Relaxed structures from a DFT study of the intrinsic stacking fault on (111) in a random zinc-blende Zn0.667Be0.333Se alloy

They can include metastable forms and reference structures, such as a clean host or a free molecule. Learned potentials proposed many of the starting structures, and made any amorphous part.

The alloy (Be24Se72Zn48), relaxed in r2SCAN:
144
Lattice="11.6601 -6.732 0 0 13.464 0 0 -2.244 19.0709" pbc="T T T"
Zn 11.656 -2.26 0.313
Zn 9.746 1.222 0.31
Zn 1.966 7.911 0.309
Zn 7.761 -2.356 0.434
Zn 5.842 1.162 0.437
Zn 3.975 4.518 0.427
Be 7.863 4.581 0.38
Be 11.586 4.566 0.396
Be 5.862 7.838 0.39
Zn 3.802 11.174 0.353
Zn 1.914 1.059 0.478
Be 9.637 7.789 0.473
Se 9.573 -5.653 2.744
Se 9.745 1.141 2.739
Se 0.016 4.452 2.745
Se 7.926 4.582 2.652
Se 11.659 4.676 2.703
Se 1.954 7.835 2.738
Se 5.887 7.91 2.668
Se 3.704 -2.208 2.794
Se 7.712 -2.394 2.859
Se 2.05 1.017 2.919
Se 5.736 1.15 2.864
Se 3.931 4.28 2.857
Zn 11.629 -4.578 3.534
Be 7.713 -4.534 3.534
Zn 7.778 2.311 3.525
Zn 5.867 5.617 3.54
Be 9.735 5.666 3.461
Zn 0.03 9.102 3.547
Zn 5.737 -1.166 3.637
Zn 9.695 -1.152 3.552
Be 1.92 -1.133 3.594
Be 3.888 2.141 3.633
Zn 1.999 5.559 3.597
Zn 3.895 8.977 3.63
Se 9.705 5.661 5.73
Se 7.578 -4.422 5.816
Se 2.048 -1.248 5.9
Se 3.9 2.035 5.889
Se 7.793 2.28 5.949
Se 11.631 -4.509 5.956
Se 9.731 -1.079 5.968
Se 2.09 5.647 6.027
Se 5.654 5.696 5.986
Se 0.155 9.107 5.984
Se 5.673 -1.227 6.078
Se 3.859 8.97 6.091
Be 5.741 -3.398 6.718
Zn 9.616 -3.385 6.71
Zn 0.062 -0.078 6.733
Be 3.83 -0.087 6.71
Zn 5.782 3.376 6.749
Zn 0.076 6.795 6.735
Zn 7.728 6.755 6.678
Zn 7.693 -0.015 6.752
Zn 1.992 3.305 6.754
Zn 9.761 3.45 6.764
Be 3.853 6.808 6.788
Be 1.996 10.099 6.779
Se 5.813 -3.39 8.961
Se 3.778 0.041 8.988
Se 9.729 -3.407 9.141
Se 7.777 6.618 9.12
Se 3.74 6.821 9.052
Se 1.824 10.035 9.077
Se 0.15 -0.108 9.195
Se 7.794 0.035 9.172
Se 1.964 3.174 9.188
Se 5.975 3.468 9.183
Se 9.736 3.557 9.213
Se 0.113 6.797 9.154
Zn 9.765 -5.704 9.943
Zn 3.839 -2.254 9.879
Zn 7.741 -2.269 9.935
Be 1.987 1.038 9.908
Zn 5.769 1.149 9.919
Zn 9.783 1.213 9.946
Zn 3.885 4.521 9.878
Be 7.819 4.546 9.94
Zn 5.801 7.832 9.928
Be 1.905 7.882 9.88
Be 0.035 11.208 9.889
Zn 0.051 4.493 9.956
Se 0.043 11.184 12.138
Se 2.098 1.05 12.205
Se 7.776 4.635 12.222
Se 1.834 7.788 12.182
Se 4.021 -2.212 12.349
Se 3.883 4.55 12.296
Se 9.632 -5.673 12.374
Se 7.655 -2.32 12.372
Se 11.657 -2.117 12.394
Se 9.828 1.047 12.375
Se 5.745 1.081 12.364
Se 5.905 7.932 12.388
Zn 0.059 -0.032 13.036
Be 5.843 -3.374 13.102
Be 3.928 -0.029 13.062
Zn 1.963 3.354 13.146
Zn 5.838 3.413 13.113
Zn 9.721 3.384 13.081
Be 0.018 6.754 13.145
Be 7.758 6.755 13.071
Zn 1.988 10.057 13.061
Zn 9.707 -3.365 13.159
Zn 7.782 -0.018 13.158
Zn 3.848 6.805 13.163
Se 3.928 0.01 15.321
Se 7.763 6.717 15.329
Se 5.873 -3.382 15.353
Se 0.056 -0.062 15.47
Se 11.643 0.023 15.485
Se 9.679 3.244 15.526
Se 1.912 9.915 15.507
Se 9.9 -3.307 15.584
Se 7.931 0.099 15.593
Se 1.956 3.529 15.605
Se 5.662 3.504 15.551
Se 3.68 6.699 15.618
Zn 3.876 -2.271 16.194
Zn 5.771 7.806 16.249
Zn 9.732 -5.648 16.277
Zn 7.825 -2.236 16.289
Be 9.786 1.147 16.309
Zn 1.995 1.17 16.257
Zn 5.86 1.186 16.296
Be 0.053 4.579 16.259
Be 3.836 4.562 16.342
Be 1.822 7.817 16.301
Zn 11.642 4.413 16.369
Zn 7.743 4.493 16.351
Se 0.013 4.507 18.491
Se 3.899 -2.239 18.62
Se 9.732 1.31 18.615
Se 4.02 4.568 18.618
Se 1.724 7.968 18.567
Se 9.708 -5.828 18.716
Se 7.78 -2.301 18.712
Se 2.018 1.09 18.676
Se 6.035 1.225 18.735
Se 5.79 7.696 18.692
Se 7.763 4.513 18.801
Se 11.502 4.46 18.816

The alloy (Be24Se72Zn48), relaxed in r2SCAN:
144
Lattice="11.6601 -6.732 0 0 13.464 0 1.9434 1.122 19.0713" pbc="T T T"
Zn 11.664 -2.257 0.312
Zn 9.745 1.221 0.306
Zn 1.964 7.908 0.312
Zn 7.764 -2.346 0.436
Zn 5.851 1.156 0.432
Zn 3.977 4.513 0.43
Be 7.868 4.582 0.379
Be 11.582 4.559 0.398
Be 5.865 7.835 0.391
Zn 3.791 11.172 0.352
Zn 1.913 1.067 0.471
Be 9.634 7.791 0.474
Se 7.926 4.581 2.65
Se 11.677 -2.285 2.743
Se 9.74 1.137 2.733
Se 11.656 4.668 2.707
Se 1.953 7.834 2.741
Se 9.57 7.81 2.746
Se 5.886 7.906 2.668
Se 3.698 11.25 2.793
Se 7.715 -2.393 2.863
Se 2.049 1.016 2.913
Se 5.737 1.149 2.86
Se 3.928 4.28 2.862
Zn 11.63 -4.582 3.537
Zn 7.778 2.311 3.526
Zn 11.683 2.361 3.548
Zn 5.868 5.615 3.544
Be 9.733 5.662 3.459
Be 7.709 8.926 3.533
Zn 5.733 -1.167 3.625
Zn 9.701 -1.151 3.554
Be 3.886 2.138 3.628
Zn 1.993 5.56 3.6
Zn 3.897 8.973 3.635
Be 1.918 12.332 3.591
Se 9.702 5.655 5.728
Se 7.571 9.035 5.814
Se 3.898 2.034 5.884
Se 7.796 2.284 5.95
Se 2.048 12.22 5.897
Se 11.636 -4.509 5.96
Se 9.741 -1.07 5.971
Se 11.806 2.363 5.984
Se 2.076 5.655 6.029
Se 5.656 5.699 5.992
Se 5.67 -1.224 6.065
Se 3.861 8.969 6.098
Zn 9.608 -3.384 6.68
Be 3.835 -0.084 6.715
Zn 7.69 -0.018 6.731
Zn 5.776 3.373 6.737
Zn 11.713 6.647 6.727
Zn 7.735 6.749 6.694
Be 5.745 10.079 6.721
Zn 11.733 0.066 6.798
Zn 1.998 3.315 6.752
Zn 9.766 3.45 6.777
Be 3.843 6.798 6.788
Be 1.986 10.099 6.752
Se 3.787 0.048 9
Se 1.803 10.035 9.031
Se 5.821 10.102 8.967
Se 9.702 -3.408 9.102
Se 7.782 0.026 9.146
Se 7.799 6.599 9.142
Se 3.723 6.797 9.051
Se 11.77 0.071 9.232
Se 1.977 3.19 9.184
Se 5.969 3.456 9.167
Se 9.745 3.551 9.231
Se 11.793 6.608 9.189
Zn 5.795 7.829 9.825
Zn 3.801 11.195 9.836
Zn 11.684 -2.277 9.939
Be 1.961 1.039 9.86
Zn 3.909 4.51 9.946
Be 7.808 4.505 9.945
Be 11.711 4.464 9.914
Be 1.929 7.928 9.887
Zn 7.758 -2.254 9.982
Zn 5.791 1.151 9.954
Zn 9.737 1.211 9.97
Zn 9.776 7.784 9.958
Se 1.984 1.083 12.12
Se 11.783 4.399 12.19
Se 7.706 4.451 12.227
Se 1.95 7.992 12.191
Se 5.834 7.906 12.252
Se 3.773 11.142 12.295
Se 11.563 -2.303 12.376
Se 7.84 -2.172 12.432
Se 9.606 1.063 12.4
Se 5.942 1.157 12.409
Se 4.024 4.452 12.385
Se 9.725 7.988 12.389
Be 9.7 -3.329 13.126
Zn 3.906 -0.029 13.105
Be 7.785 -0.003 13.123
Zn 11.694 0.025 13.105
Zn 1.966 3.318 13.065
Be 5.901 3.355 13.071
Zn 9.743 3.389 13.099
Zn 7.756 6.739 13.119
Zn 11.697 6.694 13.067
Zn 3.885 6.795 13.143
Be 1.936 10.094 13.083
Zn 5.804 10.135 13.193
Se 5.906 3.388 15.329
Se 9.715 -3.366 15.372
Se 7.825 -0.014 15.369
Se 1.911 10.112 15.449
Se 3.858 -0.176 15.541
Se 11.866 0.07 15.541
Se 1.995 3.295 15.496
Se 9.884 3.483 15.544
Se 11.639 6.59 15.514
Se 3.892 6.919 15.598
Se 7.595 6.864 15.554
Se 5.63 10.06 15.641
Zn 5.832 1.106 16.203
Zn 3.949 4.547 16.23
Zn 7.715 -2.285 16.274
Zn 11.688 -2.258 16.289
Zn 9.791 1.147 16.255
Be 11.734 4.504 16.299
Zn 7.828 4.556 16.31
Zn 9.694 7.848 16.334
Be 1.993 7.956 16.254
Be 3.756 11.176 16.291
Zn 1.919 1.039 16.39
Be 5.776 7.927 16.356
Se 1.955 7.875 18.487
Se 5.843 1.127 18.627
Se 11.675 4.671 18.609
Se 5.964 7.93 18.627
Se 3.658 11.326 18.562
Se 11.655 -2.453 18.724
Se 9.73 1.068 18.685
Se 3.966 4.461 18.659
Se 7.986 4.589 18.742
Se 7.733 11.066 18.71
Se 13.441 7.824 18.829
Se 9.709 7.877 18.792

The alloy (Be24Se72Zn48), relaxed in r2SCAN:
144
Lattice="11.6601 -6.732 0 0 13.464 0 -1.9434 1.122 19.0689" pbc="T T T"
Zn 9.742 1.213 0.309
Zn 0.001 4.474 0.315
Zn 1.963 7.909 0.309
Zn 7.749 -2.349 0.441
Zn 5.845 1.165 0.432
Zn 3.981 4.52 0.429
Be 7.864 4.581 0.38
Be 11.586 4.56 0.396
Be 5.863 7.842 0.392
Zn 3.796 11.169 0.357
Zn 1.91 1.064 0.472
Be 9.635 7.787 0.474
Se 9.742 1.136 2.738
Se 0.017 4.448 2.748
Se 7.928 4.581 2.651
Se 1.956 7.83 2.737
Se 9.572 7.81 2.745
Se 5.887 7.911 2.67
Se -0.001 11.401 2.705
Se 3.702 11.251 2.797
Se 7.709 -2.394 2.867
Se 2.051 1.016 2.914
Se 5.736 1.149 2.858
Se 3.933 4.281 2.86
Zn -0.03 2.149 3.538
Zn 7.775 2.309 3.524
Zn 5.872 5.616 3.54
Be 9.736 5.667 3.46
Be 7.711 8.927 3.539
Zn 0.031 9.093 3.545
Zn 5.734 -1.164 3.638
Zn 9.697 -1.154 3.554
Be 3.89 2.14 3.628
Zn 1.997 5.557 3.603
Zn 3.894 8.973 3.636
Be 1.919 12.331 3.59
Se 9.706 5.67 5.728
Se 7.575 9.038 5.823
Se 3.904 2.033 5.884
Se 7.785 2.283 5.948
Se 2.048 12.217 5.894
Se 9.731 -1.073 5.971
Se -0.03 2.219 5.961
Se 2.079 5.649 6.033
Se 5.656 5.695 5.986
Se 0.159 9.094 5.981
Se 5.67 -1.222 6.078
Se 3.855 8.968 6.097
Zn 9.614 -3.381 6.704
Be 3.825 -0.085 6.712
Zn 1.997 3.303 6.741
Zn 9.768 3.45 6.724
Zn 7.727 6.75 6.697
Be 5.736 10.072 6.715
Zn 0.067 13.38 6.743
Zn 7.693 -0.012 6.755
Zn 5.775 3.378 6.759
Zn 0.067 6.791 6.777
Be 3.852 6.796 6.786
Be 1.989 10.107 6.773
Se 3.77 0.043 8.993
Se 3.742 6.797 9.044
Se 5.804 10.087 8.954
Se 9.73 -3.399 9.131
Se 7.781 6.599 9.145
Se 1.811 10.052 9.068
Se 7.798 0.041 9.175
Se 1.982 3.166 9.171
Se 5.969 3.467 9.195
Se 9.748 3.559 9.163
Se 0.103 6.798 9.204
Se 0.165 13.341 9.211
Be 1.927 7.911 9.838
Zn 7.738 -2.266 9.927
Be 1.987 1.049 9.931
Zn 5.764 1.143 9.915
Zn 3.882 4.507 9.937
Be 7.849 4.497 9.93
Zn 5.794 7.839 9.888
Zn 9.783 7.761 9.909
Be 0.006 11.196 9.923
Zn 3.825 11.214 9.884
Zn 9.766 1.25 9.963
Zn 0.072 4.464 9.956
Se 1.959 7.915 12.1
Se 2.085 1.14 12.244
Se 7.888 4.413 12.208
Se -0.104 11.136 12.203
Se 9.754 7.826 12.327
Se 5.826 7.999 12.335
Se 7.668 -2.304 12.362
Se 3.967 -2.17 12.356
Se 5.705 1.057 12.357
Se 9.713 1.261 12.399
Se 0.146 4.439 12.397
Se 3.815 4.464 12.376
Zn 9.734 -3.367 13.121
Be 5.806 -3.328 13.097
Zn 0.089 -0.052 13.074
Be 3.889 -0.008 13.066
Zn 7.753 0.006 13.145
Be 2.006 3.321 13.073
Zn 5.871 3.367 13.119
Be 9.716 3.395 13.116
Zn 7.761 6.693 13.106
Zn 0.063 6.794 13.141
Zn 3.849 6.796 13.112
Zn 1.925 10.128 13.116
Se 3.928 -0.019 15.324
Se 2.003 3.354 15.331
Se 5.819 10.096 15.349
Se 9.758 -3.414 15.54
Se 9.689 3.4 15.466
Se 7.728 6.589 15.544
Se 3.697 6.872 15.546
Se -0.013 13.277 15.519
Se 7.958 0.063 15.571
Se 6.002 3.468 15.561
Se 0.024 6.916 15.6
Se 1.744 10.052 15.583
Zn 1.948 1.081 16.212
Be 9.768 1.224 16.246
Zn 0.071 4.547 16.246
Zn 3.816 11.177 16.242
Zn 7.773 -2.261 16.311
Zn 5.878 1.134 16.263
Zn 3.931 4.548 16.283
Be 7.842 4.504 16.322
Zn 5.788 7.857 16.342
Be -0.116 11.177 16.283
Zn 9.7 7.765 16.366
Be 1.892 7.936 16.354
Se 9.729 1.141 18.481
Se 1.956 1.124 18.63
Se 7.788 4.667 18.621
Se 2.078 7.939 18.623
Se -0.22 11.326 18.556
Se 7.758 -2.454 18.74
Se 5.832 1.065 18.692
Se 0.082 4.463 18.671
Se 4.096 4.594 18.725
Se 3.841 11.066 18.687
Se 9.557 7.821 18.816
Se 5.817 7.879 18.796

The alloy (Be24Se72Zn48), relaxed in r2SCAN:
144
Lattice="11.6601 -6.732 0 0 13.464 0 1.9434 1.122 19.0667" pbc="T T T"
Zn 9.759 1.232 0.339
Zn 1.976 7.902 0.285
Zn 7.755 -2.336 0.413
Zn 11.663 -2.256 0.356
Zn 5.851 1.15 0.418
Zn 3.969 4.512 0.408
Be 7.876 4.581 0.401
Be 11.597 4.562 0.38
Be 5.863 7.826 0.397
Zn 3.801 11.171 0.398
Zn 1.908 1.058 0.486
Be 9.639 7.785 0.461
Se 7.935 4.579 2.668
Se 11.666 4.674 2.693
Se 1.964 7.832 2.72
Se 9.576 7.806 2.736
Se 5.889 7.9 2.67
Se 7.712 -2.389 2.848
Se 11.679 -2.28 2.78
Se 9.749 1.141 2.759
Se 3.93 4.282 2.845
Se 3.707 11.253 2.828
Se 2.047 1.017 2.922
Se 5.74 1.148 2.85
Zn 11.625 -4.585 3.549
Zn 7.775 2.306 3.538
Zn 11.704 2.369 3.537
Zn 5.868 5.609 3.545
Be 9.745 5.665 3.461
Be 7.715 8.929 3.52
Zn 5.748 -1.159 3.645
Zn 9.689 -1.152 3.569
Be 3.891 2.141 3.617
Zn 2.008 5.566 3.605
Zn 3.899 8.965 3.639
Be 1.917 12.334 3.6
Se 9.715 5.663 5.727
Se 7.576 9.039 5.798
Se 3.902 2.036 5.87
Se 2.043 12.223 5.906
Se 11.626 -4.514 5.973
Se 9.73 -1.069 5.988
Se 7.791 2.276 5.965
Se 11.823 2.372 5.972
Se 2.087 5.656 6.034
Se 5.652 5.69 5.994
Se 5.681 -1.217 6.085
Se 3.862 8.964 6.102
Zn 9.601 -3.383 6.701
Be 3.83 -0.079 6.703
Zn 2 3.308 6.734
Zn 9.772 3.449 6.746
Zn 7.733 6.751 6.666
Be 5.748 10.072 6.705
Zn 7.697 -0.012 6.799
Zn 11.737 0.073 6.764
Zn 5.774 3.368 6.755
Zn 11.718 6.651 6.766
Be 3.852 6.797 6.81
Be 1.995 10.103 6.767
Se 5.827 10.082 8.941
Se 3.771 0.058 8.976
Se 9.696 -3.401 9.127
Se 7.788 6.601 9.106
Se 3.738 6.799 9.087
Se 1.824 10.05 9.055
Se 7.803 0.039 9.227
Se 11.785 0.087 9.189
Se 1.978 3.182 9.163
Se 5.963 3.443 9.187
Se 9.755 3.559 9.191
Se 11.797 6.623 9.24
Zn 3.843 11.219 9.812
Zn 11.704 -2.255 9.879
Be 1.975 1.056 9.895
Zn 3.893 4.496 9.946
Be 7.822 4.511 9.893
Be 11.703 4.463 9.914
Zn 5.814 7.832 9.864
Be 1.928 7.93 9.887
Zn 7.728 -2.268 9.99
Zn 5.759 1.13 9.96
Zn 9.791 1.242 9.978
Zn 9.746 7.777 9.952
Se 7.783 4.484 12.138
Se 2.053 1.146 12.172
Se 11.719 4.369 12.176
Se 1.896 7.967 12.181
Se 11.642 -2.229 12.295
Se 5.909 7.923 12.304
Se 4.004 11.27 12.261
Se 7.612 -2.301 12.434
Se 5.709 1.013 12.41
Se 9.864 1.21 12.409
Se 3.898 4.361 12.38
Se 9.576 7.92 12.376
Zn 11.684 -4.522 13.045
Be 5.761 -1.162 13.13
Zn 9.654 -1.123 13.117
Be 3.866 2.188 13.066
Zn 7.745 2.236 13.06
Be 11.744 2.29 13.079
Zn 5.865 5.627 13.105
Zn 9.765 5.571 13.053
Zn 1.947 5.682 13.081
Be 7.704 8.979 13.128
Zn 1.977 12.331 13.068
Zn 3.898 9.01 13.158
Se 3.816 2.265 15.326
Se 5.627 -1.231 15.404
Se 11.838 2.353 15.414
Se 7.658 8.867 15.395
Se 11.661 -4.498 15.472
Se 9.654 -1.128 15.541
Se 7.759 2.282 15.489
Se 9.931 5.521 15.494
Se 1.929 5.83 15.519
Se 5.88 5.78 15.55
Se 1.954 12.21 15.526
Se 3.908 8.99 15.626
Zn 5.762 1.082 16.203
Zn 9.812 1.198 16.24
Zn 3.887 4.544 16.231
Be 1.984 7.953 16.248
Zn 7.651 -2.316 16.271
Zn 11.679 -2.225 16.316
Zn 1.932 1.061 16.34
Be 11.756 4.482 16.287
Zn 7.856 4.559 16.332
Zn 9.692 7.821 16.324
Be 5.836 7.903 16.292
Be 3.807 11.185 16.277
Se 1.947 7.862 18.494
Se 5.83 1.111 18.633
Se 11.679 4.672 18.607
Se 5.981 7.929 18.583
Se 3.691 11.337 18.554
Se 11.663 -2.45 18.747
Se 9.754 1.09 18.681
Se 3.945 4.449 18.664
Se 7.713 11.053 18.711
Se 8 4.596 18.76
Se 13.451 7.823 18.792
Se 9.703 7.869 18.787

The alloy (Be24Se72Zn48), relaxed in r2SCAN:
144
Lattice="11.6601 -6.732 0 0 13.464 0 -1.9434 1.122 19.0689" pbc="T T T"
Zn 9.761 1.212 0.307
Zn -0.01 4.476 0.346
Zn 1.985 7.906 0.31
Zn 7.761 -2.34 0.426
Zn 5.866 1.158 0.441
Zn 3.986 4.516 0.411
Be 7.867 4.579 0.398
Be 11.599 4.566 0.385
Be 5.865 7.832 0.386
Zn 3.805 11.163 0.391
Zn 1.903 1.055 0.473
Be 9.637 7.788 0.461
Se 9.746 1.136 2.736
Se 7.928 4.582 2.665
Se 1.966 7.83 2.736
Se 9.576 7.812 2.734
Se 5.888 7.904 2.665
Se 0.007 11.41 2.694
Se 3.936 4.282 2.847
Se 0.011 4.449 2.773
Se 3.705 11.25 2.826
Se 7.714 -2.388 2.854
Se 2.045 1.015 2.916
Se 5.746 1.15 2.864
Zn -0.032 2.146 3.549
Zn 7.784 2.309 3.534
Zn 5.867 5.616 3.548
Be 9.743 5.669 3.454
Be 7.714 8.93 3.521
Zn 0.037 9.099 3.53
Zn 5.743 -1.162 3.646
Zn 9.69 -1.148 3.571
Be 3.889 2.14 3.617
Zn 2.006 5.557 3.6
Zn 3.902 8.966 3.646
Be 1.918 12.335 3.603
Se 9.718 5.667 5.721
Se 7.576 9.04 5.801
Se 3.899 2.035 5.87
Se 2.046 12.224 5.91
Se 9.729 -1.071 5.986
Se -0.031 2.216 5.974
Se 7.795 2.279 5.958
Se 2.089 5.653 6.032
Se 5.652 5.695 5.995
Se 0.166 9.102 5.966
Se 5.678 -1.219 6.087
Se 3.862 8.965 6.108
Zn 9.606 -3.385 6.702
Be 3.832 -0.076 6.71
Zn 1.998 3.308 6.741
Zn 5.773 3.369 6.742
Zn 9.778 3.451 6.732
Zn 7.736 6.752 6.664
Be 5.748 10.071 6.714
Zn 7.695 -0.009 6.787
Zn 0.076 6.801 6.757
Be 3.85 6.798 6.812
Be 1.995 10.105 6.771
Zn 0.061 13.382 6.77
Se 3.775 0.065 8.987
Se 5.822 10.08 8.951
Se 9.702 -3.407 9.129
Se 7.79 6.598 9.102
Se 3.732 6.803 9.09
Se 1.82 10.052 9.064
Se 7.797 0.042 9.213
Se 1.97 3.185 9.17
Se 5.956 3.448 9.172
Se 9.757 3.559 9.173
Se 0.112 6.813 9.18
Se 0.142 13.349 9.247
Zn 3.841 11.226 9.826
Be 1.976 1.06 9.906
Zn 0.038 4.48 9.9
Zn 3.888 4.499 9.942
Be 7.825 4.499 9.869
Zn 5.817 7.823 9.871
Be 1.908 7.925 9.88
Be 0.032 11.189 9.926
Zn 7.736 -2.265 9.971
Zn 5.767 1.144 9.964
Zn 9.78 1.247 9.961
Zn 9.751 7.767 9.951
Se 7.79 4.458 12.105
Se 2.06 1.156 12.186
Se 1.858 7.959 12.166
Se 0.029 11.09 12.197
Se 4.01 -2.172 12.278
Se -0.018 4.514 12.322
Se 5.928 7.907 12.314
Se 7.637 -2.288 12.411
Se 5.74 1.044 12.417
Se 9.845 1.219 12.389
Se 3.899 4.369 12.376
Se 9.59 7.905 12.373
Be 7.733 -4.466 13.102
Be 5.801 -1.133 13.106
Zn 9.655 -1.093 13.134
Zn 0.022 2.215 13.06
Be 3.888 2.202 13.07
Zn 7.77 2.258 13.142
Zn 5.894 5.591 13.086
Zn 9.725 5.557 13.078
Zn 1.959 5.689 13.102
Be 0.043 9 13.105
Zn 3.879 8.992 13.06
Zn 1.95 12.33 13.057
Se 3.865 2.258 15.328
Se 7.754 8.968 15.349
Se 5.761 -1.137 15.361
Se -0.041 2.272 15.491
Se 6.055 5.524 15.522
Se 9.726 5.458 15.536
Se 1.984 5.802 15.548
Se 3.775 8.864 15.495
Se 0.034 8.995 15.47
Se 1.747 12.241 15.501
Se 9.685 -0.92 15.562
Se 7.919 2.353 15.598
Zn 5.861 1.151 16.221
Be 9.783 1.221 16.242
Zn 7.746 -2.241 16.274
Zn 1.928 1.091 16.25
Zn 3.961 4.528 16.276
Be 7.867 4.495 16.349
Zn 0.005 4.576 16.28
Zn 5.831 7.823 16.334
Zn 9.669 7.791 16.317
Be 1.925 7.917 16.294
Be -0.081 11.16 16.271
Zn 3.801 11.167 16.271
Se 9.753 1.132 18.492
Se 7.792 4.677 18.642
Se 2.086 7.934 18.588
Se -0.197 11.325 18.555
Se 7.765 -2.453 18.713
Se 1.966 1.117 18.668
Se 5.851 1.071 18.662
Se 0.063 4.462 18.702
Se 4.112 4.583 18.723
Se 3.843 11.062 18.711
Se 9.55 7.825 18.78
Se 5.823 7.869 18.792

The alloy (Be24Se72Zn48), relaxed in r2SCAN:
144
Lattice="11.6601 -6.732 0 0 13.464 0 0 -2.244 19.0713" pbc="T T T"
Zn 9.752 1.229 0.306
Zn 1.986 7.903 0.291
Zn 7.757 -2.343 0.434
Zn 11.655 -2.274 0.361
Zn 5.854 1.163 0.43
Zn 3.986 4.505 0.42
Be 7.869 4.575 0.387
Be 11.593 4.571 0.394
Be 5.86 7.823 0.391
Zn 3.797 11.17 0.385
Zn 1.906 1.057 0.469
Be 9.641 7.788 0.459
Se 9.577 -5.655 2.734
Se 9.746 1.14 2.735
Se 7.929 4.574 2.658
Se 1.969 7.833 2.724
Se 5.885 7.902 2.67
Se 0.002 11.409 2.699
Se 3.702 -2.213 2.822
Se 0.016 4.443 2.784
Se 7.713 -2.391 2.86
Se 2.045 1.014 2.913
Se 5.743 1.148 2.857
Se 3.938 4.278 2.85
Be 7.713 -4.537 3.523
Zn 7.781 2.305 3.536
Zn 5.872 5.612 3.547
Be 9.74 5.667 3.456
Zn 0.04 9.097 3.529
Zn 11.627 -4.593 3.553
Zn 5.74 -1.162 3.644
Be 1.916 -1.129 3.602
Zn 9.691 -1.147 3.564
Be 3.889 2.136 3.617
Zn 2.01 5.562 3.594
Zn 3.9 8.969 3.646
Se 9.714 5.669 5.726
Se 7.576 -4.424 5.803
Se 2.043 -1.24 5.912
Se 3.899 2.034 5.869
Se 11.624 -4.519 5.975
Se 9.727 -1.065 5.981
Se 7.794 2.278 5.958
Se 2.094 5.655 6.024
Se 5.657 5.696 5.994
Se 0.165 9.106 5.966
Se 5.674 -1.219 6.086
Se 3.863 8.968 6.109
Be 5.75 -3.392 6.717
Zn 9.604 -3.379 6.697
Be 3.827 -0.077 6.712
Zn 1.995 3.309 6.726
Zn 5.772 3.369 6.739
Zn 9.775 3.452 6.736
Zn 0.08 6.802 6.743
Zn 7.736 6.754 6.676
Zn 0.059 -0.083 6.779
Zn 7.69 -0.012 6.784
Be 3.855 6.8 6.807
Be 1.995 10.104 6.774
Se 5.832 -3.384 8.957
Se 3.768 0.062 8.99
Se 9.702 -3.398 9.123
Se 7.794 6.602 9.117
Se 3.741 6.803 9.084
Se 1.825 10.044 9.068
Se 7.783 0.039 9.21
Se 1.964 3.182 9.153
Se 5.953 3.449 9.168
Se 9.754 3.558 9.179
Se 0.121 6.811 9.163
Se 0.143 -0.115 9.258
Zn 3.848 -2.243 9.827
Be 1.975 1.071 9.914
Zn 9.78 1.231 9.927
Zn 0.042 4.485 9.889
Zn 3.876 4.496 9.917
Be 7.817 4.5 9.879
Zn 5.82 7.827 9.885
Be 1.917 7.911 9.88
Be 0.038 11.183 9.928
Zn 9.758 -5.681 9.957
Zn 7.744 -2.261 9.989
Zn 5.754 1.148 9.963
Se 7.77 4.462 12.119
Se 2.061 1.187 12.201
Se 1.869 7.924 12.171
Se 0.045 11.077 12.195
Se 4.028 -2.178 12.277
Se 11.65 -2.205 12.308
Se 9.849 1.189 12.35
Se 3.869 4.368 12.344
Se 5.926 7.913 12.331
Se 9.604 -5.525 12.379
Se 7.656 -2.274 12.435
Se 5.718 1.056 12.415
Zn 1.97 -1.115 13.017
Zn 9.734 5.574 13.011
Be 7.733 -4.458 13.122
Be 5.813 -1.115 13.106
Be 3.89 2.241 13.103
Zn 7.78 2.226 13.085
Zn 0.032 2.253 13.099
Zn 5.842 5.585 13.073
Be 0.042 8.956 13.059
Zn 3.866 8.99 13.083
Zn 9.689 -1.095 13.185
Zn 1.954 5.661 13.17
Se 7.718 -4.501 15.375
Se 5.815 -1.105 15.356
Se 3.91 2.408 15.396
Se 9.705 5.586 15.445
Se 0.029 8.843 15.389
Se 11.652 -4.286 15.539
Se 1.88 -1.084 15.452
Se 7.973 2.172 15.521
Se 5.734 5.495 15.509
Se 3.693 8.869 15.522
Se 9.868 -1.018 15.63
Se 1.967 5.637 15.64
Zn 3.851 -2.263 16.227
Zn 7.807 -2.216 16.246
Zn 9.715 -5.597 16.278
Zn 1.965 1.208 16.264
Zn 5.872 1.175 16.259
Be 9.825 1.152 16.294
Zn 11.632 4.394 16.319
Be 3.883 4.514 16.28
Be 0.055 4.571 16.294
Be 1.845 7.828 16.285
Zn 5.755 7.8 16.283
Zn 7.768 4.449 16.374
Se 0.019 4.481 18.529
Se 9.743 1.323 18.612
Se 4.033 4.544 18.581
Se 1.728 7.973 18.562
Se 9.708 -5.816 18.721
Se 7.789 -2.295 18.681
Se 3.902 -2.246 18.652
Se 2.013 1.096 18.686
Se 6.048 1.22 18.708
Se 5.78 7.691 18.723
Se 7.764 4.501 18.818
Se 11.502 4.454 18.781
